Relaxed structures: Fm-3m CaO(100) on R-3m RbYS2(0001)

10 cells of CaO(100) on 8 of RbYS2(0001), with [011] along [1-100]; the film is strained by +3.4% and −4.5% in the plane and +0.3% along its normal. The learned potential PET-MAD placed the film on the substrate, for up to three pairs of terminations. DFT then relaxed up to 6 Å on each side of the interface, with the rest of the substrate held and the rest of the film rigid, and the same atoms of each slab alone.

The interface (80 Ca, 80 O, 24 Rb, 48 S and 24 Y atoms), relaxed in r2SCAN+rVV10:
256
Lattice="-6.0712 -3.5052 0 8.095 -14.0209 0 0 0 56" pbc="T T F"
Rb 4.021 -14.036 7.143
Rb 1.997 -10.531 7.143
Rb -0.026 -7.026 7.143
Rb -2.05 -3.521 7.143
S 2.027 -15.185 9.216
S 6.059 -15.194 9.191
S 0.003 -11.68 9.216
S 4.036 -11.689 9.191
S -2.021 -8.174 9.216
S 2.012 -8.184 9.191
S -4.044 -4.669 9.216
S -0.012 -4.678 9.191
Y 6.083 -12.846 10.649
Y 4.06 -9.341 10.649
Y 2.036 -5.836 10.649
Y 0.012 -2.331 10.649
Y 2.001 -12.864 10.692
Y -0.023 -9.359 10.692
Y -2.047 -5.854 10.692
Y -4.071 -2.348 10.692
S 4.059 -14.011 12.156
S 8.078 -14.028 12.155
S 2.035 -10.506 12.156
S 6.054 -10.523 12.155
S 0.011 -7.001 12.156
S 4.03 -7.017 12.155
S -2.012 -3.496 12.156
S 2.007 -3.512 12.155
Rb 2.024 -15.189 14.464
Rb 0 -11.684 14.464
Rb 4.048 -11.684 14.464
Rb -2.024 -8.179 14.464
Rb 2.024 -8.179 14.464
Rb -4.048 -4.674 14.464
Rb 0 -4.674 14.464
Rb -2.024 -1.168 14.464
S 2.024 -12.853 16.796
S 6.071 -12.852 16.796
S 0 -9.347 16.796
S 4.048 -9.347 16.796
S -2.024 -5.842 16.796
S 2.024 -5.842 16.796
S -4.047 -2.337 16.796
S 0 -2.337 16.796
Y 4.048 -14.021 18.273
Y 2.024 -10.516 18.273
Y 6.071 -10.516 18.273
Y 0 -7.011 18.273
Y 4.048 -7.011 18.273
Y -2.024 -3.505 18.273
Y 2.024 -3.505 18.273
Y 0 0 18.273
S 2.024 -15.189 19.749
S 0 -11.684 19.749
S 4.048 -11.684 19.749
S -2.024 -8.179 19.749
S 2.024 -8.179 19.749
S -4.048 -4.674 19.749
S 0 -4.674 19.749
S -2.024 -1.168 19.749
Rb 2.024 -12.853 22.081
Rb 6.071 -12.852 22.081
Rb 0 -9.347 22.081
Rb 4.048 -9.347 22.081
Rb -2.024 -5.842 22.081
Rb 2.024 -5.842 22.081
Rb -4.047 -2.337 22.081
Rb 0 -2.337 22.081
S 0.004 -14.02 24.387
S 4.041 -14.027 24.403
S -2.022 -10.514 24.38
S 2.017 -10.522 24.393
S -4.046 -7.007 24.387
S -0.009 -7.013 24.393
S -6.066 -3.502 24.394
S -2.033 -3.508 24.403
Y 2.041 -8.168 25.85
Y 1.999 -15.198 25.881
Y -0.025 -11.695 25.873
Y 4.064 -11.67 25.857
Y -2.046 -8.195 25.873
Y -4.069 -4.69 25.881
Y 0.02 -4.666 25.857
Y -2.003 -1.156 25.863
S 2.005 -12.849 27.331
S 6.079 -12.842 27.349
S -0.011 -9.353 27.315
S 4.053 -9.339 27.341
S -2.031 -5.859 27.331
S 2.033 -5.841 27.342
S -4.06 -2.343 27.34
S 0.012 -2.335 27.349
Rb 4.049 -14.005 29.276
Rb 2.039 -10.489 29.297
Rb 0.028 -7.01 29.297
Rb -2.011 -3.511 29.276
Ca 5.256 -11.914 32.145
O 2.897 -11.41 32.146
O 1.276 -8.611 32.14
O -0.337 -5.807 32.146
Ca 0.405 -3.513 32.145
O 1.491 -15.958 32.235
O 4.523 -14.214 32.162
Ca 2.157 -13.691 32.193
O -0.136 -13.155 32.247
Ca 0.534 -10.897 32.218
Ca 3.638 -9.11 32.159
Ca -1.074 -8.11 32.218
O -3.365 -7.561 32.247
Ca 2.024 -6.315 32.159
Ca -2.683 -5.307 32.193
O -4.979 -4.751 32.235
O -1.953 -2.998 32.162
Ca -4.307 -2.487 32.182
Ca -1.219 -0.704 32.151
O -1.754 -10.36 32.258
Ca 1.483 -15.969 34.546
Ca 4.526 -14.213 34.522
O 2.195 -13.683 34.527
O 5.225 -11.936 34.519
Ca 2.909 -11.41 34.524
O 0.578 -10.88 34.534
O 3.603 -9.135 34.523
Ca 1.288 -8.604 34.528
O -1.039 -8.081 34.534
O 1.986 -6.334 34.523
Ca -0.332 -5.797 34.524
O -2.657 -5.278 34.527
Ca -4.993 -4.752 34.546
O 0.37 -3.528 34.519
Ca -1.951 -2.995 34.522
O -4.279 -2.47 34.525
O -1.248 -0.72 34.519
Ca -0.139 -13.169 34.555
Ca -1.761 -10.364 34.563
Ca -3.379 -7.557 34.555
O 1.485 -15.968 36.927
O 4.521 -14.215 36.927
Ca 2.194 -13.689 36.927
O -0.134 -13.163 36.927
Ca 5.229 -11.937 36.927
O 2.902 -11.411 36.927
Ca 0.575 -10.885 36.927
O -1.753 -10.359 36.927
Ca 3.61 -9.132 36.927
O 1.283 -8.607 36.927
Ca -1.044 -8.081 36.927
O -3.372 -7.555 36.927
Ca 1.991 -6.328 36.927
O -0.336 -5.802 36.927
Ca -2.663 -5.277 36.927
O -4.991 -4.751 36.927
Ca 0.372 -3.524 36.927
O -1.955 -2.998 36.927
Ca -4.282 -2.472 36.927
Ca -1.247 -0.72 36.927
Ca 1.485 -15.968 39.33
Ca 4.521 -14.215 39.33
O 2.194 -13.689 39.33
Ca -0.134 -13.163 39.33
O 5.229 -11.937 39.33
Ca 2.902 -11.411 39.33
O 0.575 -10.885 39.33
Ca -1.753 -10.359 39.33
O 3.61 -9.132 39.33
Ca 1.283 -8.607 39.33
O -1.044 -8.081 39.33
Ca -3.372 -7.555 39.33
O 1.991 -6.328 39.33
Ca -0.336 -5.802 39.33
O -2.663 -5.277 39.33
Ca -4.991 -4.751 39.33
O 0.372 -3.524 39.33
Ca -1.955 -2.998 39.33
O -4.282 -2.472 39.33
O -1.247 -0.72 39.33
O 1.485 -15.968 41.734
O 4.521 -14.215 41.734
Ca 2.194 -13.689 41.734
O -0.134 -13.163 41.734
Ca 5.229 -11.937 41.734
O 2.902 -11.411 41.734
Ca 0.575 -10.885 41.734
O -1.753 -10.359 41.734
Ca 3.61 -9.132 41.734
O 1.283 -8.607 41.734
Ca -1.044 -8.081 41.734
O -3.372 -7.555 41.734
Ca 1.991 -6.328 41.734
O -0.336 -5.802 41.734
Ca -2.663 -5.277 41.734
O -4.991 -4.751 41.734
Ca 0.372 -3.524 41.734
O -1.955 -2.998 41.734
Ca -4.282 -2.472 41.734
Ca -1.247 -0.72 41.734
Ca 1.485 -15.968 44.137
Ca 4.521 -14.215 44.137
O 2.194 -13.689 44.137
Ca -0.134 -13.163 44.137
O 5.229 -11.937 44.137
Ca 2.902 -11.411 44.137
O 0.575 -10.885 44.137
Ca -1.753 -10.359 44.137
O 3.61 -9.132 44.137
Ca 1.283 -8.607 44.137
O -1.044 -8.081 44.137
Ca -3.372 -7.555 44.137
O 1.991 -6.328 44.137
Ca -0.336 -5.802 44.137
O -2.663 -5.277 44.137
Ca -4.991 -4.751 44.137
O 0.372 -3.524 44.137
Ca -1.955 -2.998 44.137
O -4.282 -2.472 44.137
O -1.247 -0.72 44.137
O 1.484 -15.968 46.519
O 4.52 -14.215 46.519
Ca 2.194 -13.691 46.529
O -0.135 -13.164 46.519
Ca 5.23 -11.938 46.529
O 2.901 -11.411 46.519
Ca 0.575 -10.887 46.529
O -1.754 -10.36 46.519
Ca 3.611 -9.134 46.529
O 1.282 -8.607 46.519
Ca -1.044 -8.082 46.529
O -3.373 -7.555 46.519
Ca 1.992 -6.33 46.529
O -0.337 -5.803 46.519
Ca -2.663 -5.278 46.529
O -4.992 -4.751 46.519
Ca 0.373 -3.526 46.529
O -1.956 -2.999 46.519
Ca -4.282 -2.474 46.529
Ca -1.246 -0.721 46.529
Ca 1.486 -15.971 48.897
Ca 4.521 -14.218 48.897
O 2.193 -13.692 48.864
Ca -0.133 -13.167 48.897
O 5.228 -11.94 48.864
Ca 2.902 -11.414 48.897
O 0.574 -10.888 48.864
Ca -1.752 -10.362 48.897
O 3.609 -9.135 48.864
Ca 1.284 -8.61 48.897
O -1.045 -8.084 48.864
Ca -3.371 -7.558 48.897
O 1.99 -6.331 48.864
Ca -0.335 -5.806 48.897
O -2.664 -5.28 48.864
Ca -4.99 -4.754 48.897
O 0.371 -3.527 48.864
Ca -1.955 -3.001 48.897
O -4.283 -2.475 48.864
O -1.248 -0.723 48.864

The strained slab of Fm-3m CaO(100) alone (80 Ca and 80 O atoms), relaxed in r2SCAN+rVV10:
160
Lattice="-6.0712 -3.5052 0 8.095 -14.0209 0 0 0 30.24" pbc="T T F"
O 1.483 -15.969 6.786
O 4.519 -14.216 6.786
Ca 2.192 -13.69 6.765
O -0.136 -13.164 6.786
Ca 5.228 -11.938 6.765
O 2.9 -11.412 6.786
Ca 0.573 -10.886 6.765
O -1.755 -10.36 6.786
Ca 3.609 -9.133 6.765
O 1.281 -8.608 6.786
Ca -1.046 -8.082 6.765
O -3.374 -7.556 6.786
Ca 1.99 -6.329 6.765
O -0.338 -5.803 6.786
Ca -2.665 -5.278 6.765
O -4.993 -4.752 6.786
Ca 0.371 -3.525 6.765
O -1.957 -2.999 6.786
Ca -4.284 -2.473 6.765
Ca -1.248 -0.721 6.765
Ca 1.483 -15.968 9.127
Ca 4.519 -14.216 9.127
O 2.192 -13.69 9.117
Ca -0.136 -13.164 9.127
O 5.227 -11.937 9.117
Ca 2.9 -11.412 9.127
O 0.573 -10.886 9.117
Ca -1.754 -10.36 9.127
O 3.608 -9.133 9.117
Ca 1.281 -8.607 9.127
O -1.046 -8.081 9.117
Ca -3.374 -7.556 9.127
O 1.989 -6.329 9.117
Ca -0.338 -5.803 9.127
O -2.665 -5.277 9.117
Ca -4.992 -4.752 9.127
O 0.37 -3.525 9.117
Ca -1.957 -2.999 9.127
O -4.284 -2.473 9.117
O -1.249 -0.72 9.117
O 1.483 -15.967 11.515
O 4.519 -14.215 11.515
Ca 2.192 -13.689 11.515
O -0.136 -13.163 11.515
Ca 5.227 -11.936 11.515
O 2.9 -11.411 11.515
Ca 0.573 -10.885 11.515
O -1.754 -10.359 11.515
Ca 3.609 -9.132 11.515
O 1.281 -8.606 11.515
Ca -1.046 -8.081 11.515
O -3.373 -7.555 11.515
Ca 1.99 -6.328 11.515
O -0.338 -5.802 11.515
Ca -2.665 -5.276 11.515
O -4.992 -4.751 11.515
Ca 0.371 -3.524 11.515
O -1.957 -2.998 11.515
Ca -4.284 -2.472 11.515
Ca -1.249 -0.72 11.515
Ca 1.483 -15.967 13.919
Ca 4.519 -14.215 13.919
O 2.192 -13.689 13.919
Ca -0.136 -13.163 13.919
O 5.227 -11.936 13.919
Ca 2.9 -11.411 13.919
O 0.573 -10.885 13.919
Ca -1.754 -10.359 13.919
O 3.609 -9.132 13.919
Ca 1.281 -8.606 13.919
O -1.046 -8.081 13.919
Ca -3.373 -7.555 13.919
O 1.99 -6.328 13.919
Ca -0.338 -5.802 13.919
O -2.665 -5.276 13.919
Ca -4.992 -4.751 13.919
O 0.371 -3.524 13.919
Ca -1.957 -2.998 13.919
O -4.284 -2.472 13.919
O -1.249 -0.72 13.919
O 1.483 -15.967 16.322
O 4.519 -14.215 16.322
Ca 2.192 -13.689 16.322
O -0.136 -13.163 16.322
Ca 5.227 -11.936 16.322
O 2.9 -11.411 16.322
Ca 0.573 -10.885 16.322
O -1.754 -10.359 16.322
Ca 3.609 -9.132 16.322
O 1.281 -8.606 16.322
Ca -1.046 -8.081 16.322
O -3.373 -7.555 16.322
Ca 1.99 -6.328 16.322
O -0.338 -5.802 16.322
Ca -2.665 -5.276 16.322
O -4.992 -4.751 16.322
Ca 0.371 -3.524 16.322
O -1.957 -2.998 16.322
Ca -4.284 -2.472 16.322
Ca -1.249 -0.72 16.322
Ca 1.483 -15.967 18.725
Ca 4.519 -14.215 18.725
O 2.192 -13.689 18.725
Ca -0.136 -13.163 18.725
O 5.227 -11.936 18.725
Ca 2.9 -11.411 18.725
O 0.573 -10.885 18.725
Ca -1.754 -10.359 18.725
O 3.609 -9.132 18.725
Ca 1.281 -8.606 18.725
O -1.046 -8.081 18.725
Ca -3.373 -7.555 18.725
O 1.99 -6.328 18.725
Ca -0.338 -5.802 18.725
O -2.665 -5.276 18.725
Ca -4.992 -4.751 18.725
O 0.371 -3.524 18.725
Ca -1.957 -2.998 18.725
O -4.284 -2.472 18.725
O -1.249 -0.72 18.725
O 1.482 -15.968 21.107
O 4.518 -14.215 21.107
Ca 2.192 -13.691 21.118
O -0.137 -13.164 21.107
Ca 5.228 -11.938 21.118
O 2.899 -11.411 21.107
Ca 0.573 -10.886 21.118
O -1.756 -10.359 21.107
Ca 3.609 -9.134 21.118
O 1.28 -8.607 21.107
Ca -1.046 -8.082 21.118
O -3.375 -7.555 21.107
Ca 1.99 -6.33 21.118
O -0.339 -5.803 21.107
Ca -2.665 -5.278 21.118
O -4.994 -4.751 21.107
Ca 0.371 -3.525 21.118
O -1.958 -2.998 21.107
Ca -4.284 -2.474 21.118
Ca -1.248 -0.721 21.118
Ca 1.484 -15.97 23.486
Ca 4.52 -14.218 23.486
O 2.191 -13.692 23.452
Ca -0.135 -13.166 23.486
O 5.226 -11.939 23.452
Ca 2.901 -11.414 23.486
O 0.572 -10.888 23.452
Ca -1.754 -10.362 23.486
O 3.607 -9.135 23.452
Ca 1.282 -8.61 23.486
O -1.047 -8.084 23.452
Ca -3.373 -7.558 23.486
O 1.988 -6.331 23.452
Ca -0.337 -5.805 23.486
O -2.666 -5.279 23.452
Ca -4.992 -4.754 23.486
O 0.369 -3.527 23.452
Ca -1.956 -3.001 23.486
O -4.285 -2.475 23.452
O -1.25 -0.723 23.452
